Relaxed structures from a DFT study of Te on N's site at the inversion domain boundary of the type IDB* on (10-10) in GaN (P63mc)

They can include metastable forms and reference structures, such as a clean host or a free molecule. Learned potentials proposed many of the starting structures, and made any amorphous part.

A guest at one site (Ga144N143Te, charge +1), relaxed in r2SCAN:
288
Lattice="9.551 0 0 0 10.3685 0 0 0 33.1744" pbc="T T T"
N 3.23 3.194 0.75
N 9.504 3.194 0.75
Ga 0.003 5.163 0.837
Ga 3.179 5.163 0.837
N 3.219 8.379 0.833
N 9.515 8.379 0.833
Ga 3.229 10.307 0.816
Ga 6.367 10.33 0.847
Ga 9.505 10.307 0.816
N 6.367 3.187 0.855
Ga 6.367 5.137 0.855
N 6.367 8.373 0.857
Ga 1.591 2.392 1.33
N 1.591 0.508 1.717
N 1.591 5.903 1.715
Ga 1.591 7.845 1.709
N 4.777 0.606 1.786
N 7.957 0.606 1.786
Ga 4.775 2.556 1.772
Ga 7.959 2.556 1.772
N 4.77 5.766 1.79
N 7.964 5.766 1.79
Ga 4.784 7.722 1.774
Ga 7.95 7.722 1.774
N 4.828 3.201 3.635
N 7.906 3.201 3.635
Te 1.591 3.267 3.603
Ga 4.772 5.169 3.643
Ga 7.962 5.169 3.643
Ga 1.591 5.715 3.63
N 1.591 8.384 3.626
N 4.806 8.382 3.609
N 7.928 8.382 3.609
Ga 4.813 10.311 3.612
Ga 7.921 10.311 3.612
Ga 1.591 10.365 3.631
N 3.231 0.506 4.597
N 9.502 0.506 4.597
N 6.367 0.612 4.571
Ga 6.367 2.562 4.57
N 6.367 5.783 4.564
N 3.238 5.91 4.593
N 9.496 5.91 4.593
Ga 6.367 7.727 4.56
Ga 3.237 7.85 4.588
Ga 9.497 7.85 4.588
Ga 3.517 2.393 4.78
Ga 9.217 2.393 4.78
N 6.367 3.207 6.421
Ga 3.195 5.171 6.418
Ga 6.367 5.157 6.422
Ga 9.539 5.171 6.418
N 3.187 8.392 6.442
N 6.367 8.392 6.395
N 9.547 8.392 6.442
Ga 6.367 10.337 6.431
N 3.238 3.213 6.494
N 9.496 3.213 6.494
Ga 3.191 10.313 6.484
Ga 9.543 10.313 6.484
N 1.591 0.61 7.306
N 4.785 0.606 7.323
N 7.949 0.606 7.323
Ga 1.591 2.586 7.319
N 1.591 5.76 7.293
N 4.782 5.781 7.306
N 7.952 5.781 7.306
Ga 1.591 7.74 7.309
Ga 4.788 7.755 7.314
Ga 7.946 7.755 7.314
Ga 4.816 2.594 7.396
Ga 7.918 2.594 7.396
N 1.591 7.809 9.241
N 4.778 7.819 9.248
N 7.956 7.819 9.248
Ga 4.78 0.643 9.284
Ga 7.954 0.643 9.284
Ga 1.591 0.663 9.269
N 1.591 2.641 9.254
N 4.788 2.624 9.305
N 7.946 2.624 9.305
Ga 1.591 5.829 9.257
Ga 4.777 5.838 9.263
Ga 7.957 5.838 9.263
N 0.004 0.018 10.14
N 3.179 0.018 10.14
N 3.184 5.205 10.135
N 6.367 5.208 10.144
N 9.55 5.205 10.135
Ga 0.002 8.442 10.132
Ga 3.181 8.442 10.132
Ga 6.367 8.44 10.144
N 6.367 0.012 10.156
Ga 0.002 3.264 10.151
Ga 3.181 3.264 10.151
Ga 6.367 3.268 10.187
Ga 0.001 0.672 11.991
Ga 3.182 0.672 11.991
Ga 6.367 0.671 12.001
N 0.002 2.621 11.982
N 3.181 2.621 11.982
N 6.367 2.619 12.005
Ga 0 5.858 11.985
Ga 3.183 5.858 11.985
Ga 6.367 5.859 11.993
N 0 7.806 11.968
N 3.183 7.806 11.968
N 6.367 7.805 11.977
N 1.591 0.027 12.888
N 4.772 0.027 12.89
N 7.962 0.027 12.89
Ga 1.591 3.26 12.901
Ga 4.77 3.26 12.906
Ga 7.964 3.26 12.906
N 1.591 5.213 12.884
N 4.773 5.212 12.887
N 7.961 5.212 12.887
Ga 1.591 8.443 12.891
Ga 4.773 8.443 12.893
Ga 7.961 8.443 12.893
Ga 1.591 0.668 14.731
Ga 4.774 0.668 14.733
Ga 7.96 0.668 14.733
N 1.591 2.62 14.728
N 4.773 2.62 14.732
N 7.961 2.62 14.732
Ga 1.591 5.854 14.728
Ga 4.774 5.854 14.73
Ga 7.96 5.854 14.73
N 1.591 7.805 14.721
N 4.774 7.805 14.723
N 7.96 7.805 14.723
N 0.001 0.027 15.638
N 3.182 0.027 15.638
N 6.367 0.028 15.636
Ga 0.001 3.261 15.647
Ga 3.182 3.261 15.647
Ga 6.367 3.261 15.645
N 0 5.213 15.636
N 3.183 5.213 15.636
N 6.367 5.213 15.635
Ga 0 8.445 15.641
Ga 3.183 8.445 15.641
Ga 6.367 8.445 15.64
Ga 0 0.669 17.476
Ga 3.183 0.669 17.476
Ga 6.367 0.669 17.475
N 0 2.621 17.476
N 3.183 2.621 17.476
N 6.367 2.621 17.475
Ga 0 5.854 17.474
Ga 3.183 5.854 17.474
Ga 6.367 5.854 17.474
N 0 7.805 17.472
N 3.183 7.805 17.472
N 6.367 7.805 17.471
N 1.591 0.029 18.385
N 4.775 0.03 18.385
N 7.959 0.03 18.385
Ga 1.591 3.263 18.388
Ga 4.775 3.263 18.387
Ga 7.959 3.263 18.387
N 1.591 5.214 18.384
N 4.775 5.214 18.384
N 7.959 5.214 18.384
Ga 1.591 8.447 18.386
Ga 4.775 8.447 18.385
Ga 7.959 8.447 18.385
Ga 1.591 0.67 20.222
Ga 4.775 0.67 20.222
Ga 7.959 0.67 20.222
N 1.591 2.623 20.221
N 4.775 2.623 20.221
N 7.959 2.623 20.221
Ga 1.591 5.855 20.221
Ga 4.775 5.855 20.221
Ga 7.959 5.855 20.221
N 1.591 7.808 20.22
N 4.775 7.808 20.22
N 7.959 7.808 20.22
N 0 0.033 21.133
N 3.183 0.033 21.133
N 6.367 0.033 21.133
Ga 0 3.269 21.124
Ga 3.183 3.269 21.124
Ga 6.367 3.269 21.124
N 0 5.218 21.132
N 3.183 5.218 21.132
N 6.367 5.218 21.132
Ga 0 8.454 21.125
Ga 3.183 8.454 21.125
Ga 6.367 8.454 21.125
Ga 0 0.675 22.974
Ga 3.183 0.675 22.974
Ga 6.367 0.675 22.974
N 0.001 2.618 22.962
N 3.182 2.618 22.962
N 6.367 2.618 22.962
Ga 0 5.86 22.973
Ga 3.183 5.86 22.973
Ga 6.367 5.86 22.973
N 0 7.802 22.964
N 3.183 7.802 22.964
N 6.367 7.803 22.964
Ga 1.591 3.252 23.839
Ga 4.774 3.252 23.836
Ga 7.96 3.252 23.836
Ga 1.591 8.434 23.843
Ga 4.775 8.434 23.841
Ga 7.959 8.434 23.841
N 1.591 0.046 23.854
N 4.775 0.046 23.852
N 7.959 0.046 23.852
N 1.591 5.232 23.853
N 4.775 5.232 23.85
N 7.959 5.232 23.85
N 1.591 3.186 25.786
N 4.773 3.186 25.781
N 7.961 3.186 25.781
Ga 1.591 5.167 25.791
Ga 4.774 5.166 25.788
Ga 7.96 5.166 25.788
N 1.591 8.37 25.792
N 4.774 8.37 25.79
N 7.96 8.37 25.79
Ga 1.591 10.35 25.792
Ga 4.774 10.349 25.789
Ga 7.96 10.349 25.789
Ga 6.367 2.555 26.639
N -0.001 0.613 26.68
N 3.183 0.613 26.68
N 6.367 0.612 26.674
Ga -0.001 2.556 26.651
Ga 3.184 2.556 26.651
N -0.001 5.797 26.68
N 3.184 5.797 26.68
N 6.367 5.798 26.674
Ga 0 7.74 26.661
Ga 3.183 7.74 26.661
Ga 6.367 7.74 26.655
N 3.186 3.195 28.503
N 6.367 3.198 28.482
N 9.548 3.195 28.503
Ga 3.185 5.144 28.51
Ga 6.367 5.146 28.503
Ga 9.549 5.144 28.51
N 0 8.378 28.515
N 3.183 8.378 28.515
N 6.367 8.378 28.508
Ga 3.184 10.326 28.509
Ga 6.367 10.325 28.502
Ga 9.55 10.326 28.509
N 1.591 0.602 29.426
N 4.779 0.603 29.422
N 7.955 0.603 29.422
Ga 1.591 2.555 29.395
Ga 4.788 2.556 29.387
Ga 7.946 2.556 29.387
N 1.591 5.788 29.427
N 4.778 5.789 29.426
N 7.956 5.789 29.426
Ga 1.591 7.741 29.418
Ga 4.778 7.741 29.413
Ga 7.956 7.741 29.413
N 1.591 3.191 31.244
N 4.807 3.201 31.224
N 7.927 3.201 31.224
Ga 4.784 10.325 31.247
Ga 7.95 10.325 31.247
Ga 1.591 5.147 31.253
Ga 4.784 5.151 31.253
Ga 7.95 5.151 31.253
N 1.591 8.377 31.271
N 4.781 8.376 31.262
N 7.953 8.376 31.262
Ga 1.591 10.328 31.253
Ga 3.225 2.557 32.085
Ga 9.509 2.557 32.085
N 3.191 0.605 32.17
N 6.367 0.599 32.191
N 9.543 0.605 32.17
Ga 6.367 2.554 32.174
N 3.187 5.783 32.177
N 6.367 5.784 32.2
N 9.547 5.783 32.177
Ga 3.191 7.732 32.162
Ga 6.367 7.738 32.182
Ga 9.543 7.732 32.162

A guest at one site (Ga144N143Te, charge +1), relaxed in r2SCAN:
288
Lattice="9.551 0 0 0 10.3685 0 0 0 33.1744" pbc="T T T"
Ga 3.518 10.166 0.641
Ga 9.217 10.166 0.641
N 3.239 3.304 0.828
N 9.496 3.304 0.828
Ga 3.237 5.247 0.83
Ga 9.498 5.247 0.83
N 3.232 8.275 0.828
N 9.503 8.275 0.828
Ga 6.368 10.332 0.849
N 6.368 3.179 0.856
Ga 6.368 5.126 0.857
N 6.368 8.377 0.855
N 4.83 0.598 1.791
N 7.906 0.598 1.791
Te 1.592 0.662 1.825
Ga 4.773 2.564 1.782
Ga 7.962 2.564 1.782
Ga 1.592 3.11 1.794
N 1.592 5.779 1.798
N 4.806 5.778 1.814
N 7.929 5.778 1.814
Ga 4.813 7.706 1.812
Ga 7.922 7.706 1.812
Ga 1.592 7.761 1.796
N 4.77 3.166 3.633
N 7.965 3.166 3.633
N 4.778 8.374 3.637
N 7.958 8.374 3.637
N 1.592 3.301 3.709
Ga 4.785 5.123 3.652
Ga 7.951 5.123 3.652
Ga 1.592 5.244 3.717
N 1.592 8.278 3.708
Ga 4.775 10.325 3.655
Ga 7.96 10.325 3.655
Ga 1.592 10.164 4.102
N 6.368 0.587 4.57
Ga 6.368 2.533 4.563
Ga 0.004 2.558 4.581
Ga 3.18 2.558 4.581
N 3.22 5.777 4.593
N 6.368 5.772 4.567
N 9.515 5.777 4.593
Ga 3.229 7.702 4.6
Ga 6.368 7.725 4.568
Ga 9.506 7.702 4.6
N 3.232 0.594 4.679
N 9.504 0.594 4.679
N 3.188 3.194 6.418
N 6.368 3.194 6.396
N 9.548 3.194 6.418
Ga 3.191 5.135 6.449
Ga 6.368 5.139 6.427
Ga 9.544 5.135 6.449
N 3.191 8.384 6.421
N 6.368 8.379 6.399
N 9.544 8.384 6.421
Ga 6.368 10.324 6.434
Ga 3.225 10.327 6.529
Ga 9.511 10.327 6.529
N 1.592 0.583 7.331
N 4.809 0.592 7.35
N 7.927 0.592 7.35
Ga 1.592 2.569 7.313
Ga 4.784 2.572 7.314
Ga 7.951 2.572 7.314
N 1.592 5.773 7.301
N 4.782 5.769 7.311
N 7.953 5.769 7.311
Ga 4.785 7.747 7.312
Ga 7.95 7.747 7.312
Ga 1.592 7.751 7.306
N 1.592 2.647 9.248
N 1.592 7.828 9.24
N 4.779 7.826 9.244
N 7.957 7.826 9.244
Ga 1.592 0.669 9.284
Ga 4.787 0.672 9.292
Ga 7.948 0.672 9.292
N 4.778 2.651 9.25
N 7.957 2.651 9.25
Ga 1.592 5.847 9.26
Ga 4.778 5.844 9.265
Ga 7.957 5.844 9.265
N 3.187 0.032 10.144
N 9.548 0.032 10.144
Ga 0 3.276 10.134
Ga 3.184 3.276 10.134
Ga 6.368 3.277 10.139
N 0.001 5.218 10.135
N 3.183 5.218 10.135
N 6.368 5.218 10.143
Ga -0.001 8.456 10.129
Ga 3.185 8.456 10.129
Ga 6.368 8.455 10.136
N 6.368 0.029 10.164
Ga 0 0.683 11.99
Ga 3.184 0.683 11.99
Ga 6.368 0.684 12.001
N 0 2.632 11.969
N 3.184 2.632 11.969
N 6.368 2.632 11.974
Ga 0.001 5.869 11.982
Ga 3.184 5.869 11.982
Ga 6.368 5.869 11.987
N 0 7.817 11.966
N 3.184 7.817 11.966
N 6.368 7.816 11.971
N 1.592 0.037 12.886
N 4.774 0.037 12.891
N 7.962 0.037 12.891
Ga 1.592 3.27 12.887
Ga 4.775 3.27 12.889
Ga 7.96 3.27 12.889
N 1.592 5.222 12.881
N 4.774 5.222 12.883
N 7.961 5.222 12.883
Ga 1.592 8.453 12.885
Ga 4.775 8.453 12.888
Ga 7.96 8.453 12.888
Ga 1.592 0.677 14.726
Ga 4.775 0.678 14.729
Ga 7.961 0.678 14.729
N 1.592 2.629 14.718
N 4.775 2.629 14.72
N 7.96 2.629 14.72
Ga 1.592 5.862 14.722
Ga 4.775 5.862 14.724
Ga 7.96 5.862 14.724
N 1.592 7.813 14.717
N 4.775 7.813 14.719
N 7.96 7.813 14.719
N 0.001 0.035 15.634
N 3.183 0.035 15.634
N 6.368 0.036 15.633
Ga 0.001 3.269 15.636
Ga 3.183 3.269 15.636
Ga 6.368 3.269 15.636
N 0.001 5.22 15.631
N 3.183 5.22 15.631
N 6.368 5.22 15.631
Ga 0.001 8.452 15.634
Ga 3.183 8.452 15.634
Ga 6.368 8.452 15.634
Ga 0.001 0.676 17.469
Ga 3.184 0.676 17.469
Ga 6.368 0.675 17.469
N 0 2.627 17.468
N 3.184 2.627 17.468
N 6.368 2.627 17.468
Ga 0 5.86 17.468
Ga 3.184 5.86 17.468
Ga 6.368 5.86 17.468
N 0 7.811 17.466
N 3.184 7.811 17.466
N 6.368 7.811 17.467
N 1.592 0.035 18.379
N 4.776 0.035 18.379
N 7.96 0.035 18.379
Ga 1.592 3.268 18.38
Ga 4.776 3.268 18.38
Ga 7.959 3.268 18.38
N 1.592 5.219 18.38
N 4.776 5.219 18.38
N 7.959 5.219 18.38
Ga 1.592 8.452 18.378
Ga 4.776 8.452 18.378
Ga 7.96 8.452 18.378
Ga 1.592 0.674 20.213
Ga 4.776 0.674 20.214
Ga 7.96 0.674 20.214
N 1.592 2.627 20.216
N 4.776 2.627 20.216
N 7.959 2.627 20.216
Ga 1.592 5.858 20.215
Ga 4.776 5.858 20.215
Ga 7.959 5.858 20.215
N 1.592 7.811 20.214
N 4.776 7.811 20.215
N 7.96 7.811 20.215
N 0.001 0.036 21.125
N 3.183 0.036 21.125
N 6.368 0.036 21.126
Ga 0.001 3.272 21.118
Ga 3.184 3.272 21.118
Ga 6.368 3.272 21.119
N 0 5.22 21.128
N 3.184 5.22 21.128
N 6.368 5.22 21.129
Ga 0.001 8.456 21.116
Ga 3.183 8.456 21.116
Ga 6.368 8.456 21.117
Ga 0.002 0.677 22.963
Ga 3.183 0.677 22.963
Ga 6.368 0.677 22.964
N 0.001 2.62 22.96
N 3.183 2.62 22.96
N 6.368 2.62 22.961
Ga 0.001 5.86 22.968
Ga 3.183 5.86 22.968
Ga 6.368 5.86 22.968
N 0.001 7.802 22.957
N 3.183 7.802 22.957
N 6.368 7.803 22.958
N 1.592 0.046 23.843
N 4.774 0.046 23.839
N 7.961 0.046 23.839
Ga 1.592 3.252 23.837
Ga 4.775 3.252 23.836
Ga 7.961 3.252 23.836
N 4.775 5.232 23.849
N 7.96 5.232 23.849
Ga 1.592 8.435 23.833
Ga 4.775 8.434 23.831
Ga 7.96 8.434 23.831
N 1.592 5.232 23.851
N 1.592 3.188 25.788
N 4.773 3.188 25.786
N 7.962 3.188 25.786
Ga 1.592 5.167 25.788
Ga 4.774 5.167 25.785
Ga 7.961 5.167 25.785
N 1.592 8.371 25.784
N 4.774 8.372 25.781
N 7.962 8.372 25.781
Ga 1.592 10.352 25.778
Ga 4.771 10.353 25.771
Ga 7.964 10.353 25.771
N 6.368 0.617 26.642
Ga 6.368 2.559 26.647
Ga 6.368 7.738 26.641
N 0.002 0.614 26.668
N 3.182 0.614 26.668
Ga 0.002 2.557 26.656
Ga 3.183 2.557 26.656
N 0 5.797 26.68
N 3.184 5.797 26.68
N 6.368 5.797 26.671
Ga 0 7.74 26.651
Ga 3.184 7.74 26.651
N 0.003 3.192 28.514
N 3.181 3.192 28.514
N 6.368 3.197 28.501
Ga 0.001 5.141 28.508
Ga 3.184 5.141 28.508
Ga 6.368 5.142 28.498
N 0 8.376 28.508
N 3.184 8.376 28.508
N 6.368 8.376 28.495
Ga 0.003 10.325 28.492
Ga 3.181 10.325 28.492
Ga 6.368 10.323 28.455
N 1.592 0.598 29.419
N 4.79 0.606 29.373
N 7.946 0.606 29.373
Ga 1.592 2.55 29.418
Ga 4.779 2.559 29.406
Ga 7.956 2.559 29.406
N 1.592 5.782 29.43
N 4.78 5.782 29.424
N 7.956 5.782 29.424
Ga 1.592 7.737 29.408
Ga 4.781 7.732 29.401
Ga 7.954 7.732 29.401
Ga 4.788 5.135 31.249
Ga 7.947 5.135 31.249
Ga 1.592 10.327 31.245
Ga 4.816 10.327 31.173
Ga 7.92 10.327 31.173
N 1.592 3.171 31.278
N 4.783 3.186 31.26
N 7.953 3.186 31.26
Ga 1.592 5.125 31.252
N 1.592 8.379 31.263
N 4.787 8.375 31.251
N 7.949 8.375 31.251
N 3.239 0.597 32.102
N 9.496 0.597 32.102
Ga 3.19 7.708 32.129
Ga 9.545 7.708 32.129
N 6.368 0.591 32.174
Ga 6.368 2.55 32.18
Ga 3.196 2.566 32.186
Ga 9.539 2.566 32.186
N 3.188 5.78 32.154
N 6.368 5.777 32.199
N 9.548 5.78 32.154
Ga 6.368 7.729 32.18

A guest at one site (Ga144N143Te, charge +1), relaxed in r2SCAN:
288
Lattice="9.551 0 0 0 10.3685 0 0 0 33.1744" pbc="T T T"
Te 0 3.259 0.844
N 3.237 3.194 0.877
N 6.313 3.194 0.877
Ga 3.181 5.161 0.885
Ga 6.369 5.161 0.885
Ga 0 5.707 0.873
N 0 8.376 0.869
N 3.214 8.374 0.853
N 6.337 8.374 0.853
Ga 3.221 10.302 0.853
Ga 6.33 10.302 0.853
Ga 0 10.357 0.871
N 1.64 0.502 1.839
N 7.911 0.502 1.839
N 4.775 0.604 1.812
Ga 4.775 2.558 1.819
N 4.775 5.775 1.811
N 1.647 5.901 1.838
N 7.903 5.901 1.838
Ga 4.775 7.722 1.809
Ga 1.645 7.843 1.837
Ga 7.905 7.843 1.837
Ga 1.926 2.392 2.026
Ga 7.625 2.392 2.026
N 4.775 8.375 3.643
N 1.647 3.194 3.74
N 4.775 3.188 3.669
N 7.904 3.194 3.74
Ga 4.775 5.148 3.663
Ga 1.604 5.164 3.657
Ga 7.946 5.164 3.657
N 1.595 8.378 3.687
N 7.955 8.378 3.687
Ga 1.598 10.306 3.715
Ga 4.775 10.328 3.663
Ga 7.953 10.306 3.715
N 0 0.607 4.578
N 3.195 0.603 4.591
N 6.356 0.603 4.591
Ga 0 2.551 4.59
N 0 5.768 4.562
N 3.19 5.783 4.581
N 6.36 5.783 4.581
Ga 0 7.718 4.583
Ga 3.196 7.729 4.587
Ga 6.355 7.729 4.587
Ga 3.223 2.551 4.664
Ga 6.327 2.551 4.664
N 0 3.203 6.418
Ga 0 5.146 6.43
Ga 3.186 5.156 6.442
Ga 6.364 5.156 6.442
N 0 8.388 6.407
N 3.187 8.388 6.413
N 6.364 8.388 6.413
Ga 0 10.333 6.442
N 3.197 3.213 6.465
N 6.354 3.213 6.465
Ga 3.189 10.329 6.45
Ga 6.361 10.329 6.45
N 1.592 0.595 7.307
N 4.775 0.596 7.322
N 7.958 0.595 7.307
Ga 1.588 2.577 7.321
Ga 7.963 2.577 7.321
N 1.589 5.781 7.299
N 4.775 5.786 7.309
N 7.962 5.781 7.299
Ga 1.591 7.76 7.304
Ga 4.775 7.761 7.314
Ga 7.959 7.76 7.304
Ga 4.775 2.578 7.36
N 1.592 7.823 9.239
N 4.775 7.825 9.248
N 7.959 7.823 9.239
Ga 1.591 0.657 9.263
Ga 4.775 0.65 9.276
Ga 7.959 0.657 9.263
N 1.59 2.637 9.252
N 4.775 2.63 9.279
N 7.96 2.637 9.252
Ga 1.59 5.843 9.254
Ga 4.775 5.844 9.262
Ga 7.96 5.843 9.254
N 0 0.024 10.134
N 3.18 0.023 10.139
N 6.371 0.023 10.139
Ga 0 3.268 10.134
Ga 3.179 3.268 10.14
Ga 6.372 3.268 10.14
N 0 5.211 10.13
N 3.181 5.211 10.131
N 6.369 5.211 10.131
Ga 3.181 8.449 10.13
Ga 6.369 8.449 10.13
Ga 0 8.45 10.126
Ga 0 0.678 11.979
Ga 3.182 0.678 11.983
Ga 6.369 0.678 11.983
N 0 2.626 11.969
N 3.181 2.626 11.973
N 6.37 2.626 11.973
Ga 0 5.863 11.976
Ga 3.183 5.862 11.978
Ga 6.368 5.862 11.978
N 0 7.811 11.963
N 3.183 7.81 11.965
N 6.368 7.81 11.965
N 1.59 0.032 12.88
N 4.775 0.032 12.879
N 7.96 0.032 12.88
Ga 1.59 3.265 12.887
Ga 4.775 3.264 12.885
Ga 7.961 3.265 12.887
N 1.591 5.217 12.878
N 4.775 5.217 12.877
N 7.96 5.217 12.878
Ga 1.591 8.448 12.882
Ga 4.775 8.448 12.881
Ga 7.96 8.448 12.882
Ga 1.591 0.673 14.719
Ga 4.775 0.673 14.719
Ga 7.96 0.673 14.719
N 1.591 2.625 14.717
N 4.775 2.625 14.716
N 7.96 2.625 14.717
Ga 1.591 5.858 14.717
Ga 4.775 5.858 14.717
Ga 7.959 5.858 14.717
N 1.591 7.809 14.714
N 4.775 7.809 14.714
N 7.959 7.809 14.714
N 0 0.032 15.628
N 3.183 0.032 15.627
N 6.367 0.032 15.627
Ga 0 3.265 15.631
Ga 3.183 3.265 15.63
Ga 6.367 3.265 15.63
N 0 5.217 15.626
N 3.183 5.217 15.626
N 6.367 5.217 15.626
Ga 0 8.449 15.629
Ga 3.183 8.449 15.629
Ga 6.367 8.449 15.629
Ga 0 0.673 17.463
Ga 3.183 0.673 17.463
Ga 6.367 0.673 17.463
N 0 2.625 17.463
N 3.183 2.625 17.463
N 6.367 2.625 17.463
Ga 0 5.858 17.461
Ga 3.183 5.858 17.461
Ga 6.367 5.858 17.461
N 0 7.809 17.462
N 3.183 7.81 17.462
N 6.367 7.81 17.462
N 1.592 0.034 18.375
N 4.775 0.034 18.375
N 7.959 0.034 18.375
Ga 1.591 3.267 18.372
Ga 4.775 3.267 18.372
Ga 7.959 3.267 18.372
N 1.591 5.218 18.374
N 4.775 5.218 18.374
N 7.959 5.218 18.374
Ga 1.591 8.451 18.373
Ga 4.775 8.451 18.373
Ga 7.959 8.451 18.373
Ga 1.591 0.674 20.209
Ga 4.775 0.674 20.209
Ga 7.96 0.674 20.209
N 1.591 2.626 20.208
N 4.775 2.627 20.208
N 7.96 2.626 20.208
Ga 1.591 5.859 20.208
Ga 4.775 5.859 20.208
Ga 7.96 5.859 20.208
N 1.591 7.811 20.211
N 4.775 7.811 20.211
N 7.96 7.811 20.211
N 0 0.037 21.126
N 3.183 0.037 21.124
N 6.368 0.037 21.124
Ga 0 3.273 21.11
Ga 3.182 3.273 21.107
Ga 6.368 3.273 21.107
N 0 5.221 21.124
N 3.183 5.221 21.122
N 6.368 5.221 21.122
Ga 0 8.457 21.113
Ga 3.183 8.457 21.112
Ga 6.368 8.457 21.112
N 3.181 2.62 22.947
N 6.369 2.62 22.947
Ga 0 0.677 22.964
Ga 3.183 0.677 22.962
Ga 6.368 0.677 22.962
N 0 2.621 22.952
Ga 0 5.863 22.963
Ga 3.182 5.864 22.959
Ga 6.369 5.864 22.959
N 0 7.805 22.957
N 3.182 7.806 22.954
N 6.369 7.806 22.954
N 1.592 0.049 23.847
N 4.775 0.048 23.842
N 7.959 0.049 23.847
Ga 1.592 3.255 23.823
Ga 4.775 3.258 23.81
Ga 7.958 3.255 23.823
N 1.592 5.235 23.845
N 4.775 5.238 23.838
N 7.959 5.235 23.845
Ga 1.591 8.437 23.832
Ga 4.775 8.436 23.827
Ga 7.959 8.437 23.832
N 1.594 3.184 25.773
N 4.775 3.185 25.752
N 7.957 3.184 25.773
Ga 1.593 5.166 25.781
Ga 4.775 5.166 25.773
Ga 7.958 5.166 25.781
N 1.592 8.368 25.785
N 4.775 8.368 25.777
N 7.959 8.368 25.785
Ga 1.592 10.348 25.783
Ga 4.775 10.345 25.775
Ga 7.958 10.348 25.783
Ga 0 2.552 26.629
Ga 3.195 2.552 26.621
Ga 6.355 2.552 26.621
Ga 3.186 7.737 26.648
Ga 6.364 7.737 26.648
N 0 0.609 26.674
N 3.187 0.609 26.671
N 6.364 0.609 26.671
N 0 5.795 26.674
N 3.187 5.795 26.672
N 6.364 5.795 26.672
Ga 0 7.738 26.652
N 0 3.187 28.486
N 3.215 3.197 28.465
N 6.335 3.197 28.465
Ga 0 5.14 28.501
Ga 3.192 5.144 28.501
Ga 6.358 5.144 28.501
N 0 8.373 28.513
N 3.19 8.371 28.505
N 6.361 8.371 28.505
Ga 0 10.321 28.503
Ga 3.192 10.318 28.497
Ga 6.358 10.318 28.497
Ga 1.634 2.555 29.325
Ga 7.917 2.555 29.325
N 1.599 0.601 29.413
N 4.775 0.596 29.434
N 7.952 0.601 29.413
Ga 4.775 2.551 29.414
N 1.595 5.779 29.42
N 4.775 5.781 29.442
N 7.955 5.779 29.42
Ga 1.599 7.729 29.403
Ga 4.775 7.735 29.423
Ga 7.952 7.729 29.403
N 1.639 3.189 31.165
N 7.912 3.189 31.165
N 1.628 8.373 31.25
N 7.923 8.373 31.25
Ga 1.637 10.301 31.234
Ga 7.913 10.301 31.234
N 4.775 3.182 31.271
Ga 4.775 5.132 31.273
Ga 1.588 5.157 31.255
Ga 7.963 5.157 31.255
N 4.775 8.368 31.275
Ga 4.775 10.324 31.265
Ga 0 2.388 31.745
N 0 0.502 32.134
N 0 5.897 32.133
Ga 0 7.84 32.127
N 3.186 0.601 32.203
N 6.365 0.601 32.203
Ga 3.184 2.551 32.189
Ga 6.367 2.551 32.189
N 3.178 5.761 32.209
N 6.372 5.761 32.209
Ga 3.192 7.717 32.192
Ga 6.358 7.717 32.192
